Relaxed structures from a DFT study of the aqueous equilibrium [MoO3(OH)]⁻ + C2H6O2 ⇌ [MoO3(C2H5O2)]⁻ + H2O; ligand, in any protonation state: ethylene glycol

They can include metastable forms and fragments. Learned potentials proposed many of the starting structures.

A dissolved species (2 C, 5 H, 1 Mo and 5 O atoms, charge -1, singlet), relaxed in B3LYP-D4 in a continuum of water:
13
pbc="F F F"
Mo 2.058 -0.131 0.084
O 0.477 0.222 1.054
C -0.831 0.689 0.734
C -1.592 -0.267 -0.173
O -1.104 -0.3 -1.512
H -1.384 0.79 1.683
H -0.761 1.685 0.262
H -2.639 0.072 -0.223
H -1.583 -1.28 0.269
O 1.671 -1.244 -1.207
O 3.227 -0.835 1.162
O 2.693 1.335 -0.603
H -0.231 -0.735 -1.529

A dissolved species (2 C, 5 H, 1 Mo and 5 O atoms, charge -1, singlet), relaxed in B3LYP-D4 in a continuum of water:
13
pbc="F F F"
Mo 0.509 -1.36 0.402
O -1.28 -0.64 0.066
C -1.464 0.764 0.047
C -0.224 1.317 -0.646
O 0.861 0.532 -0.186
H -2.393 1.016 -0.491
H -1.536 1.148 1.082
H -0.059 2.381 -0.4
H -0.322 1.225 -1.744
O 0.172 -2.848 -0.407
O 2.443 -1.412 0.121
O 0.422 -1.58 2.112
H 2.871 -0.545 0.045

A dissolved species (2 C, 5 H, 1 Mo and 5 O atoms, charge -1, singlet), relaxed in B3LYP-D4 in a continuum of water:
13
pbc="F F F"
Mo 1.16 1.012 1.297
O -0.524 0.187 1.093
C -1.337 -0.311 0.038
C -0.578 -0.554 -1.259
O 0.421 -1.564 -1.149
H -1.793 -1.252 0.39
H -2.146 0.414 -0.16
H -0.128 0.393 -1.606
H -1.302 -0.885 -2.02
O 2.324 0.092 0.376
O 1.134 2.648 0.704
O 1.579 1.005 2.985
H 1.192 -1.184 -0.689

A dissolved species (2 C, 5 H, 1 Mo and 5 O atoms, charge -1, singlet), relaxed in B3LYP-D4 in a continuum of water:
13
pbc="F F F"
Mo 1.635 -0.368 -1.204
O 0.014 0.714 1.752
C -1.157 0.645 0.942
C -1.179 -0.544 -0.007
O -0.249 -0.413 -1.08
H -1.287 1.579 0.366
H -2.013 0.547 1.628
H -2.185 -0.621 -0.452
H -0.97 -1.476 0.548
O 2.213 0.955 -0.219
O 2.083 -0.127 -2.867
O 2.313 -1.854 -0.608
H 0.78 0.961 1.2

A dissolved species (2 C, 5 H, 1 Mo and 5 O atoms, charge -1, singlet), relaxed in B3LYP-D4 in a continuum of water:
13
pbc="F F F"
Mo 1.161 -1.692 0.183
O 0.668 -0.053 0.979
C 0.164 1.196 0.508
C -1.202 1.071 -0.151
O -1.172 0.432 -1.424
H 0.075 1.864 1.381
H 0.887 1.64 -0.199
H -1.893 0.545 0.533
H -1.595 2.087 -0.312
O 1.517 -2.841 1.439
O 2.552 -1.479 -0.837
O -0.178 -2.252 -0.791
H -0.985 -0.518 -1.308

A dissolved species (2 C, 5 H, 1 Mo and 5 O atoms, charge -1, singlet), relaxed in B3LYP-D4 in a continuum of water:
13
pbc="F F F"
Mo 0.039 -0.507 1.94
O -0.824 -0.925 -1.552
C -0.47 0.439 -1.338
C 0.938 0.62 -0.791
O 1.123 0.055 0.502
H -0.526 0.953 -2.31
H -1.196 0.921 -0.658
H 1.67 0.145 -1.466
H 1.16 1.701 -0.742
O 1.032 -1.372 3.077
O -1.204 -1.552 1.298
O -0.713 0.851 2.726
H -1.03 -1.328 -0.687

A dissolved species with 12 outer waters (2 C, 29 H, 1 Mo and 17 O atoms, charge -1, singlet), relaxed in B3LYP-D4 in a continuum of water:
49
pbc="F F F"
Mo 0.902 1.53 -0.481
O 0.395 0.982 -2.263
C -0.383 -0.161 -2.619
C 0.122 -1.351 -1.833
O 0.165 -0.919 -0.472
H -1.442 0.037 -2.384
H -0.285 -0.333 -3.702
H 1.134 -1.635 -2.163
H -0.552 -2.216 -1.951
O 2.368 0.825 0.132
O -0.338 1.594 0.765
O 1.299 3.182 -0.825
H 0.792 -1.499 0.048
O 3.805 -1.372 -0.681
H 3.571 -1.555 -1.604
H 3.339 -0.53 -0.467
O -3.832 3.758 1.073
H -4.417 3.494 1.799
H -3.612 2.913 0.6
O 1.814 -2.506 0.887
H 1.897 -2.032 1.755
H 2.624 -2.283 0.374
O -2.993 1.518 -0.234
H -3.435 0.692 0.075
H -2.074 1.466 0.102
O 1.819 -1.097 3.208
H 0.9 -0.722 3.163
H 1.835 -1.636 4.012
O -1.819 -1.944 1.131
H -1.437 -2.85 1.196
H -1.229 -1.496 0.481
O -4.232 -0.828 0.6
H -3.42 -1.342 0.837
H -4.692 -0.684 1.44
O -0.302 -4.273 1.204
H 0.521 -3.766 1.017
H -0.418 -4.855 0.437
O -0.692 -0.086 2.908
H -1.153 -0.818 2.441
H -0.554 0.576 2.191
O -1.153 3.997 1.962
H -0.806 3.172 1.562
H -2.101 3.993 1.708
O 2.817 0.889 -3.688
H 1.953 0.895 -3.219
H 3.298 0.143 -3.298
O 3.651 3.298 -2.45
H 2.888 3.373 -1.842
H 3.464 2.462 -2.93

A dissolved species with 12 outer waters (2 C, 29 H, 1 Mo and 17 O atoms, charge -1, singlet), relaxed in B3LYP-D4 in a continuum of water:
49
pbc="F F F"
Mo 0.091 2.881 0.671
O -0.077 1.92 -0.929
C 0.846 1.41 -1.89
C 1.579 0.191 -1.371
O 0.671 -0.89 -1.159
H 0.266 1.152 -2.79
H 1.58 2.188 -2.157
H 2.097 0.434 -0.43
H 2.34 -0.097 -2.118
O 1.345 2.179 1.667
O -1.43 2.825 1.503
O 0.512 4.541 0.321
H 0.851 -1.323 -0.286
O 0.891 -0.145 3.122
H 0.956 -0.875 2.465
H 1.128 0.665 2.617
O -2.14 -0.808 -1.219
H -1.165 -0.692 -1.188
H -2.415 -0.877 -0.272
O 1.003 -2.152 1.202
H 1.781 -2.729 1.239
H 0.216 -2.758 1.206
O 0.632 -3.049 -2.823
H 0.733 -2.241 -2.26
H 1.372 -3.623 -2.574
O 3.102 4.548 -0.908
H 2.2 4.65 -0.542
H 3.479 3.816 -0.372
O -1.79 0.531 3.128
H -1.74 1.352 2.595
H -0.847 0.245 3.199
O -2.892 -1.298 1.391
H -2.358 -2.118 1.449
H -2.487 -0.665 2.034
O -1.816 -3.516 -1.612
H -2.051 -2.555 -1.544
H -0.943 -3.501 -2.074
O -1.279 -3.598 1.059
H -1.471 -3.704 0.09
H -1.383 -4.475 1.457
O -1.166 6.632 1.032
H -0.626 7.435 0.979
H -0.555 5.907 0.771
O 3.942 2.401 0.73
H 3.05 2.29 1.133
H 4.507 2.707 1.455
O -3.676 -4.983 -3.019
H -3.011 -4.464 -2.505
H -3.853 -5.763 -2.473

A dissolved species with 12 outer waters (2 C, 29 H, 1 Mo and 17 O atoms, charge -1, singlet), relaxed in B3LYP-D4 in a continuum of water:
49
pbc="F F F"
Mo 0.065 -0.916 0.117
O -1.858 -0.434 -0.243
C -2.262 0.871 0.148
C -1.175 1.808 -0.347
O 0.066 1.177 -0.063
H -3.244 1.105 -0.295
H -2.344 0.915 1.249
H -1.23 2.789 0.154
H -1.274 1.967 -1.436
O -0.225 -2.515 -0.471
O 1.947 -0.786 -0.06
O -0.094 -1.047 1.826
H 2.579 -0.034 -0.276
O -3.917 -3.11 -2.23
H -3.928 -2.924 -1.262
H -3.525 -2.29 -2.603
O 3.918 2.586 1.576
H 4.226 3.493 1.433
H 2.94 2.663 1.718
O 3.096 -3.057 -1.154
H 4.042 -2.858 -1.204
H 2.695 -2.246 -0.763
O 1.551 1.941 -2.139
H 1.032 1.762 -1.306
H 1.254 2.805 -2.46
O 0.067 0.945 3.777
H 0.468 1.633 3.198
H -0.043 0.186 3.164
O 1.206 2.605 1.864
H 0.818 2.059 1.119
H 0.809 3.484 1.772
O 3.714 1.067 -0.705
H 3.119 1.568 -1.305
H 3.848 1.652 0.08
O -3.625 -2.392 0.451
H -2.98 -1.667 0.253
H -4.392 -1.944 0.837
O 0.288 -0.575 -2.363
H -0.605 -0.584 -2.768
H 0.663 0.309 -2.553
O -2.47 -0.785 -2.85
H -2.332 -0.641 -1.877
H -2.938 0.005 -3.16
O 1.863 0.255 5.738
H 1.586 0.747 6.525
H 1.212 0.515 5.039
O -1.384 -4.363 -2.233
H -2.3 -4.007 -2.275
H -0.926 -3.738 -1.633

A dissolved species with 12 outer waters (2 C, 29 H, 1 Mo and 17 O atoms, charge -1, singlet), relaxed in B3LYP-D4 in a continuum of water:
49
pbc="F F F"
Mo -0.794 -0.057 0.606
O -2.761 0.124 0.483
C -3.289 1.44 0.43
C -2.354 2.205 -0.502
O -1.054 1.727 -0.216
H -4.325 1.414 0.056
H -3.281 1.884 1.443
H -2.403 3.293 -0.328
H -2.606 2.006 -1.558
O -0.902 -1.734 0.156
O 0.996 0.227 -0.019
O -0.606 0.082 2.322
H 1.339 1.132 -0.266
O 0.703 4.252 1.119
H 0.537 3.679 1.915
H 1.221 5.001 1.451
O 0.255 2.633 3.254
H 1.136 2.36 3.604
H -0.13 1.795 2.921
O 1.987 2.637 -0.65
H 2.935 2.66 -0.451
H 1.57 3.268 -0.006
O 1.278 -3.437 -0.021
H 0.442 -2.936 0.104
H 1.048 -4.372 0.088
O 1.777 -0.855 3.547
H 0.89 -0.593 3.225
H 2.247 -1.123 2.719
O -1.906 -3.226 -1.988
H -1.525 -2.796 -1.193
H -1.299 -2.948 -2.711
O 2.679 1.643 4.183
H 2.433 0.707 3.96
H 3.401 1.864 3.576
O -3.627 -1.004 -1.919
H -3.153 -1.863 -1.995
H -3.344 -0.658 -1.043
O 2.197 -2.424 -2.413
H 2.865 -3.012 -2.795
H 1.915 -2.862 -1.574
O 2.897 -1.422 1.09
H 2.291 -0.773 0.657
H 2.515 -2.279 0.815
O -1.569 0.181 -3.496
H -1.017 -0.613 -3.653
H -2.321 -0.155 -2.961
O -0.094 -2.198 -3.849
H 0.781 -2.292 -3.389
H 0.024 -2.586 -4.729
